Relaxed surfaces of NaCa11Mg32Rh16 (P4mm)

Miller indices refer to the conventional cell with roughly a = 9.4 Å, c = 13.4 Å. A slab's termination, or an adsorbate's site, needn't be the most stable one. Unless it was free, the lattice is the bulk crystal's, which may come from another functional.

A (101) slab (22 Ca, 64 Mg, 2 Na and 32 Rh atoms), relaxed in r2SCAN with the first 46 atoms held:
120
Lattice="9.4306 0 0 0 16.3607 0 0 0 29.1374" pbc="T T F"
Rh 0 2.738 12.28
Rh 4.715 2.768 12.301
Rh 2.361 6.833 12.287
Rh 7.07 6.833 12.287
Rh 4.715 10.936 12.292
Rh 0 10.977 12.321
Rh 2.392 15.044 12.262
Rh 7.039 15.044 12.262
Mg 4.715 8.201 13.418
Mg 0 16.345 13.426
Mg 1.561 4.565 13.568
Mg 7.869 4.565 13.568
Mg 0 7.259 13.58
Mg 3.076 12.751 13.572
Mg 6.355 12.751 13.572
Mg 4.715 15.431 13.579
Ca 2.766 1.604 13.864
Ca 6.664 1.604 13.864
Ca 4.715 5.008 13.88
Ca 1.941 9.785 13.855
Ca 7.49 9.785 13.855
Na 0 13.246 13.921
Mg 0 2.589 15.229
Mg 2.497 6.922 15.231
Mg 6.934 6.922 15.231
Mg 4.715 10.781 15.222
Mg 2.191 15.082 15.216
Mg 7.24 15.082 15.216
Rh 0 0.035 16.143
Rh 4.715 0.02 16.133
Mg 4.715 2.747 16.145
Rh 2.361 4.119 16.135
Rh 7.07 4.119 16.135
Mg 0 5.48 16.102
Rh 0 8.218 16.145
Rh 4.715 8.209 16.138
Mg 0 10.978 16.086
Mg 4.715 13.656 16.094
Rh 2.392 12.286 16.171
Rh 7.039 12.286 16.171
Mg 2.219 1.31 17.043
Mg 7.212 1.31 17.043
Mg 4.715 5.643 17.043
Mg 2.483 9.495 17.045
Mg 6.947 9.495 17.045
Mg 0 13.819 17.007
Mg 2.15 4.264 7.572
Mg 7.281 4.264 7.572
Mg 0 7.916 7.599
Mg 2.573 12.46 7.577
Mg 6.858 12.46 7.577
Mg 4.715 16.076 7.604
Mg 0 10.914 8.037
Mg 4.715 2.717 8.062
Mg 4.715 8.162 8.144
Mg 0 16.332 8.164
Rh 2.427 1.396 8.623
Rh 7.004 1.396 8.623
Rh 4.715 5.363 8.618
Rh 0 5.451 8.634
Rh 2.286 9.583 8.617
Rh 7.145 9.583 8.617
Rh 0 13.543 8.665
Rh 4.715 13.631 8.659
Mg 0 2.787 9.163
Mg 2.293 6.794 9.227
Mg 7.138 6.794 9.227
Mg 4.715 10.968 9.163
Mg 2.411 14.964 9.265
Mg 7.02 14.964 9.265
Ca 4.715 0.534 10.634
Ca 2.8 3.821 10.596
Ca 6.631 3.821 10.596
Ca 0 8.757 10.629
Ca 1.911 11.974 10.59
Ca 7.52 11.974 10.59
Mg 1.533 0.896 10.994
Mg 7.898 0.896 10.994
Mg 4.715 6.375 11.003
Mg 3.18 9.08 10.992
Mg 6.25 9.08 10.992
Mg 0 14.478 11.108
Mg 0 5.472 11.193
Mg 4.715 13.632 11.22
Ca 1.941 6.564 18.436
Ca 7.49 6.564 18.436
Ca 0 3.29 18.515
Ca 4.715 11.471 18.483
Ca 2.797 14.756 18.459
Ca 6.633 14.756 18.459
Mg 3.157 3.652 18.632
Mg 6.273 3.652 18.632
Mg 1.544 11.826 18.632
Mg 7.887 11.826 18.632
Mg 4.715 0.924 18.655
Mg 0 9.009 18.737
Mg 0 0.027 18.8
Mg 4.715 8.235 18.799
Rh 2.399 1.421 20.032
Rh 7.031 1.421 20.032
Rh 4.715 5.464 20.008
Rh 2.376 9.647 19.961
Rh 7.054 9.647 19.961
Rh 0 13.575 20.04
Rh 0 5.61 20.236
Rh 4.715 13.727 20.306
Mg 4.715 2.798 20.883
Mg 0 10.828 20.895
Mg 3.14 7.384 21.211
Mg 6.29 7.384 21.211
Mg 4.715 9.933 21.244
Mg 1.506 15.5 21.232
Mg 7.924 15.5 21.232
Mg 0 1.704 21.274
Ca 2.017 4.303 21.555
Ca 7.413 4.303 21.555
Ca 2.631 12.454 21.586
Ca 6.799 12.454 21.586
Ca 4.715 16.109 21.64
Na 0 7.924 21.894

A (101) slab (22 Ca, 64 Mg, 2 Na and 32 Rh atoms), relaxed in r2SCAN with the first 46 atoms held:
120
Lattice="9.4306 0 0 0 16.3607 0 0 0 29.0924" pbc="T T F"
Mg 2.191 15.082 12.047
Mg 7.24 15.082 12.047
Mg 0 2.589 12.06
Mg 2.497 6.922 12.061
Mg 6.934 6.922 12.061
Mg 4.715 10.781 12.052
Mg 0 5.48 12.933
Mg 0 10.978 12.916
Mg 4.715 13.656 12.925
Rh 0 0.035 12.974
Rh 4.715 0.02 12.963
Mg 4.715 2.747 12.976
Rh 2.361 4.119 12.966
Rh 7.07 4.119 12.966
Rh 0 8.218 12.976
Rh 4.715 8.209 12.969
Rh 2.392 12.286 13.002
Rh 7.039 12.286 13.002
Mg 0 13.819 13.837
Mg 2.219 1.31 13.873
Mg 7.212 1.31 13.873
Mg 4.715 5.643 13.874
Mg 2.483 9.495 13.876
Mg 6.947 9.495 13.876
Ca 1.941 6.587 15.22
Ca 7.49 6.587 15.22
Ca 4.715 11.419 15.234
Ca 2.766 14.775 15.216
Ca 6.664 14.775 15.216
Ca 0 3.265 15.252
Mg 4.715 0.947 15.528
Mg 3.172 3.651 15.525
Mg 6.258 3.651 15.525
Mg 1.539 11.825 15.52
Mg 7.892 11.825 15.52
Mg 0 9.088 15.596
Mg 0 0.031 15.687
Mg 4.715 8.208 15.7
Rh 2.361 1.397 16.824
Rh 7.07 1.397 16.824
Rh 4.715 5.5 16.829
Rh 2.392 9.608 16.799
Rh 7.039 9.608 16.799
Rh 0 13.663 16.816
Rh 4.715 13.693 16.838
Rh 0 5.541 16.858
Ca 2.453 3.788 7.415
Ca 6.977 3.788 7.415
Ca 2.248 11.973 7.364
Ca 7.182 11.973 7.364
Ca 4.715 0.458 7.584
Ca 0 8.723 7.555
Mg 1.436 0.645 7.777
Mg 7.995 0.645 7.777
Mg 3.275 8.874 7.786
Mg 6.155 8.874 7.786
Mg 4.715 6.147 7.974
Mg 0 5.588 8.214
Mg 0 14.175 8.24
Mg 4.715 13.71 8.269
Rh 4.715 3.023 8.765
Rh 0 11.287 8.762
Rh 0 2.725 8.998
Rh 4.715 10.931 9.018
Rh 2.307 6.809 9.131
Rh 7.123 6.809 9.131
Rh 2.454 15.017 9.137
Rh 6.977 15.017 9.137
Mg 4.715 8.176 10.296
Mg 0 16.332 10.312
Mg 1.573 4.547 10.423
Mg 7.857 4.547 10.423
Mg 3.031 12.73 10.419
Mg 6.399 12.73 10.419
Ca 2.794 1.636 10.538
Ca 6.637 1.636 10.538
Mg 0 7.285 10.497
Ca 1.915 9.828 10.531
Ca 7.515 9.828 10.531
Mg 4.715 15.452 10.513
Ca 4.715 4.963 10.765
Na 0 13.157 10.919
Mg 4.715 2.761 17.906
Mg 0 10.908 17.926
Mg 0 1.816 18.111
Mg 3.081 7.32 18.099
Mg 6.35 7.32 18.099
Mg 4.715 9.986 18.117
Mg 1.559 15.492 18.102
Mg 7.872 15.492 18.102
Ca 1.904 4.376 18.477
Ca 7.527 4.376 18.477
Na 0 7.78 18.505
Ca 2.808 12.555 18.493
Ca 6.622 12.555 18.493
Ca 4.715 15.887 18.508
Mg 2.409 1.444 19.914
Mg 7.022 1.444 19.914
Mg 4.715 5.443 19.864
Mg 2.292 9.597 19.891
Mg 7.138 9.597 19.891
Mg 0 13.606 19.912
Rh 4.715 2.77 20.464
Rh 0 2.858 20.473
Rh 2.349 6.78 20.515
Rh 7.082 6.78 20.515
Rh 0 10.956 20.48
Rh 4.715 11.023 20.49
Rh 2.427 15.002 20.489
Rh 7.003 15.002 20.489
Mg 0 5.525 20.921
Mg 0 0.033 20.959
Mg 4.715 8.195 20.983
Mg 4.715 13.672 21.027
Mg 0 8.451 21.445
Mg 4.715 0.308 21.528
Mg 2.602 4.053 21.512
Mg 6.829 4.053 21.512
Mg 2.148 12.156 21.523
Mg 7.282 12.156 21.523

A (001) slab (11 Ca, 32 Mg, 1 Na and 16 Rh atoms), relaxed in r2SCAN with the first 25 atoms held:
60
Lattice="9.4306 0 0 0 9.4306 0 0 0 26.8776" pbc="T T F"
Mg 2.191 0 11.021
Mg 7.24 0 11.021
Mg 0 2.191 11.021
Mg 0 7.24 11.021
Rh 0 0 12.63
Rh 4.715 0 12.611
Ca 2.766 2.766 12.598
Ca 6.664 2.766 12.598
Rh 0 4.715 12.611
Rh 4.715 4.715 12.648
Ca 2.766 6.664 12.598
Ca 6.664 6.664 12.598
Mg 2.219 0 14.19
Mg 7.212 0 14.19
Mg 0 2.219 14.19
Mg 0 7.212 14.19
Mg 4.715 1.561 14.847
Mg 1.561 4.715 14.847
Mg 7.869 4.715 14.847
Mg 4.715 7.869 14.847
Ca 4.715 4.715 15.388
Rh 2.361 2.361 15.962
Rh 7.07 2.361 15.962
Rh 2.361 7.07 15.962
Rh 7.07 7.07 15.962
Mg 4.715 2.512 7.66
Mg 2.512 4.715 7.66
Mg 6.918 4.715 7.66
Mg 4.715 6.918 7.66
Mg 2.947 0 8.098
Mg 6.484 0 8.098
Mg 0 2.947 8.098
Mg 0 6.484 8.098
Na 0 0 8.729
Rh 2.406 2.406 9.206
Rh 7.024 2.406 9.206
Rh 2.406 7.024 9.206
Rh 7.024 7.024 9.206
Ca 4.715 4.715 9.966
Mg 4.715 1.515 10.356
Mg 1.515 4.715 10.356
Mg 7.916 4.715 10.356
Mg 4.715 7.916 10.356
Ca 0 0 16.519
Mg 3.071 0 17.105
Mg 6.36 0 17.105
Mg 0 3.071 17.105
Mg 0 6.36 17.105
Mg 4.715 2.433 17.706
Mg 2.433 4.715 17.706
Mg 6.997 4.715 17.706
Mg 4.715 6.997 17.706
Rh 4.715 4.715 18.904
Rh 4.715 0 19.03
Rh 0 4.715 19.03
Rh 0 0 19.16
Ca 1.992 1.992 19.534
Ca 7.438 1.992 19.534
Ca 1.992 7.438 19.534
Ca 7.438 7.438 19.534

A (110) slab (22 Ca, 64 Mg, 2 Na and 32 Rh atoms), relaxed in r2SCAN with the first 44 atoms held:
120
Lattice="13.3369 0 0 0 13.3692 0 0 0 28.3574" pbc="T T F"
Rh 6.668 0.002 12.61
Rh 0 0.064 12.61
Na 0 2.84 12.61
Rh 3.383 3.353 12.61
Rh 9.954 3.353 12.61
Ca 6.668 3.931 12.61
Rh 0 6.696 12.61
Ca 3.912 6.664 12.61
Rh 6.668 6.714 12.61
Ca 9.425 6.664 12.61
Ca 6.668 9.454 12.61
Rh 3.339 10.028 12.61
Rh 9.998 10.028 12.61
Ca 0 10.647 12.61
Ca 2.745 13.344 12.61
Ca 10.592 13.344 12.61
Mg 5.09 1.576 14.188
Mg 8.247 1.576 14.188
Mg 1.549 5.087 14.159
Mg 11.788 5.087 14.159
Mg 1.569 8.256 14.179
Mg 11.768 8.256 14.179
Mg 5.1 11.797 14.178
Mg 8.237 11.797 14.178
Mg 2.175 2.235 14.785
Mg 11.162 2.235 14.785
Mg 4.438 8.913 14.84
Mg 8.899 8.913 14.84
Mg 4.423 4.428 14.856
Mg 8.914 4.428 14.856
Mg 2.243 11.121 14.853
Mg 11.094 11.121 14.853
Ca 6.668 6.664 15.366
Ca 0 13.344 15.355
Rh 3.334 0.014 15.944
Rh 10.003 0.014 15.944
Rh 6.668 3.353 15.895
Rh 3.334 6.677 15.944
Rh 10.003 6.677 15.944
Rh 0 10.028 15.949
Rh 6.668 10.028 15.939
Rh 0 3.353 15.993
Ca 0 6.664 16.522
Ca 6.668 13.344 16.534
Mg 1.521 1.533 7.674
Mg 11.649 1.494 7.743
Mg 1.48 11.657 7.698
Mg 4.534 11.15 8.145
Mg 4.503 2.22 8.192
Mg 8.747 2.323 8.189
Mg 2.233 4.536 8.182
Mg 11.101 4.546 8.151
Mg 2.341 8.733 8.175
Mg 11.181 8.887 8.165
Mg 8.898 11.249 8.164
Ca 6.683 0.017 8.836
Ca 0.006 6.691 8.826
Rh 13.311 3.296 9.111
Rh 3.231 13.342 9.174
Rh 9.861 0.126 9.406
Rh 0.117 9.845 9.366
Ca 6.625 6.594 9.452
Rh 10.306 6.698 9.539
Rh 6.696 10.349 9.512
Rh 6.641 3.099 9.587
Rh 3.105 6.647 9.607
Ca 13.311 13.281 9.945
Mg 8.867 8.893 10.249
Mg 11.109 11.126 10.207
Mg 4.426 4.428 10.321
Mg 8.9 4.486 10.309
Mg 4.52 8.891 10.305
Mg 2.138 2.222 10.435
Mg 2.293 11.081 10.379
Mg 11.176 2.268 10.476
Mg 5.033 1.565 11.091
Mg 8.275 1.601 11.108
Mg 1.537 5.038 11.1
Mg 11.789 5.07 11.09
Mg 1.592 8.28 11.102
Mg 11.768 8.305 11.095
Mg 5.079 11.798 11.076
Mg 8.282 11.798 11.093
Mg 11.109 4.484 16.946
Mg 4.455 11.077 16.946
Mg 2.235 4.433 17.032
Mg 8.838 2.329 17.108
Mg 2.291 8.84 17.117
Mg 11.117 8.87 17.13
Mg 8.854 11.15 17.213
Mg 4.52 2.223 17.251
Mg 11.91 1.706 17.657
Mg 8.256 5.178 17.683
Mg 5.146 8.247 17.713
Mg 8.261 8.266 17.728
Mg 11.704 11.792 17.663
Mg 1.671 11.894 17.67
Mg 5.076 5.122 17.767
Mg 1.665 1.597 18.08
Rh 13.256 4.281 18.465
Rh 4.077 13.111 18.457
Rh 10.221 3.399 19.101
Rh 3.377 10.128 19.13
Rh 3.313 3.564 19.191
Rh 10.189 10.083 19.236
Rh 13.17 13.235 19.236
Rh 6.741 6.696 19.422
Ca 0.186 9.627 19.362
Ca 9.643 0.435 19.475
Ca 11.075 6.212 19.518
Ca 6.098 11.146 19.552
Ca 1.959 5.986 19.696
Na 5.563 1.692 20.143
Mg 8.197 4.539 20.422
Mg 4.753 8.198 20.514
Ca 12.8 2.552 20.562
Mg 5.096 5.001 20.589
Mg 8.403 8.447 20.559
Ca 2.403 12.613 20.609
Mg 11.682 11.745 20.782

A (100) slab (22 Ca, 64 Mg, 2 Na and 32 Rh atoms), relaxed in r2SCAN with the first 60 atoms held:
120
Lattice="9.4306 0 0 0 13.3692 0 0 0 32.338" pbc="T T F"
Mg 4.715 4.428 12.221
Mg 4.715 8.913 12.243
Ca 1.941 13.344 12.623
Ca 7.49 13.344 12.623
Mg 0 5.087 12.873
Mg 0 8.256 12.901
Rh 2.361 10.028 13.043
Rh 7.07 10.028 13.043
Rh 2.392 3.353 13.074
Rh 7.039 3.353 13.074
Mg 4.715 1.576 13.166
Mg 4.715 11.797 13.179
Ca 2.766 6.664 13.449
Ca 6.664 6.664 13.449
Mg 0 2.235 13.758
Mg 0 11.121 13.854
Rh 0 0.014 15.397
Rh 4.715 0.002 15.397
Mg 2.483 1.576 15.397
Mg 6.947 1.576 15.397
Ca 4.715 3.931 15.397
Mg 1.539 4.428 15.397
Mg 7.892 4.428 15.397
Rh 0 6.677 15.397
Rh 4.715 6.714 15.397
Mg 1.561 8.913 15.397
Mg 7.869 8.913 15.397
Ca 4.715 9.454 15.397
Mg 2.497 11.797 15.397
Mg 6.934 11.797 15.397
Mg 0 11.121 16.941
Mg 0 2.235 17.037
Ca 2.766 6.664 17.346
Ca 6.664 6.664 17.346
Mg 4.715 1.576 17.629
Mg 4.715 11.797 17.616
Rh 2.392 3.353 17.721
Rh 7.039 3.353 17.721
Rh 2.361 10.028 17.752
Rh 7.07 10.028 17.752
Mg 0 5.087 17.922
Mg 0 8.256 17.894
Ca 1.941 13.344 18.172
Ca 7.49 13.344 18.172
Mg 4.715 4.428 18.574
Mg 4.715 8.913 18.551
Rh 4.715 0.014 20.113
Rh 0 0.064 20.113
Mg 3.076 2.235 20.113
Mg 6.355 2.235 20.113
Na 0 2.84 20.113
Mg 2.191 5.087 20.113
Mg 7.24 5.087 20.113
Rh 0 6.696 20.113
Rh 4.715 6.677 20.113
Mg 2.219 8.256 20.113
Mg 7.212 8.256 20.113
Ca 0 10.647 20.113
Mg 3.172 11.121 20.113
Mg 6.258 11.121 20.113
Mg 0 10.599 7.188
Ca 2.633 6.695 7.761
Ca 6.798 6.695 7.761
Mg 4.715 11.359 8.081
Mg 4.715 1.889 8.181
Mg 0 2.234 8.173
Rh 2.339 3.586 8.525
Rh 7.092 3.586 8.525
Rh 2.267 9.876 8.542
Rh 7.164 9.876 8.542
Ca 2.04 13.11 8.538
Ca 7.391 13.11 8.538
Mg 0 5.016 8.66
Mg 0 8.277 8.722
Mg 4.715 4.598 9.069
Mg 4.715 8.753 9.084
Rh 4.715 13.341 10.201
Rh 0 0.298 10.359
Mg 2.986 2.18 10.613
Mg 6.444 2.18 10.613
Ca 0 10.8 10.551
Mg 2.249 5.113 10.688
Mg 7.181 5.113 10.688
Rh 0 6.666 10.744
Rh 4.715 6.679 10.723
Mg 2.226 8.262 10.722
Mg 7.205 8.262 10.722
Mg 3.195 11.09 10.689
Mg 6.236 11.09 10.689
Na 0 2.976 10.922
Mg 4.715 4.387 21.606
Mg 4.715 8.95 21.642
Ca 1.841 13.319 22.08
Ca 7.59 13.319 22.08
Mg 0 5.067 22.233
Mg 0 8.287 22.26
Mg 4.715 1.56 22.562
Mg 4.715 11.813 22.578
Rh 2.452 3.389 22.726
Rh 6.978 3.389 22.726
Rh 2.42 10 22.69
Rh 7.011 10 22.69
Ca 2.878 6.666 22.831
Ca 6.552 6.666 22.831
Mg 0 2.374 23.291
Mg 0 10.93 23.473
Rh 0 6.669 24.263
Rh 0 0.004 24.409
Rh 4.715 0.005 24.615
Mg 2.419 1.494 24.767
Mg 7.012 1.494 24.767
Ca 4.715 3.973 24.764
Ca 4.715 9.451 24.775
Mg 2.434 11.895 24.802
Mg 6.996 11.895 24.802
Mg 1.579 4.777 24.929
Mg 7.852 4.777 24.929
Rh 4.715 6.745 24.934
Mg 1.624 8.523 24.949
Mg 7.807 8.523 24.949
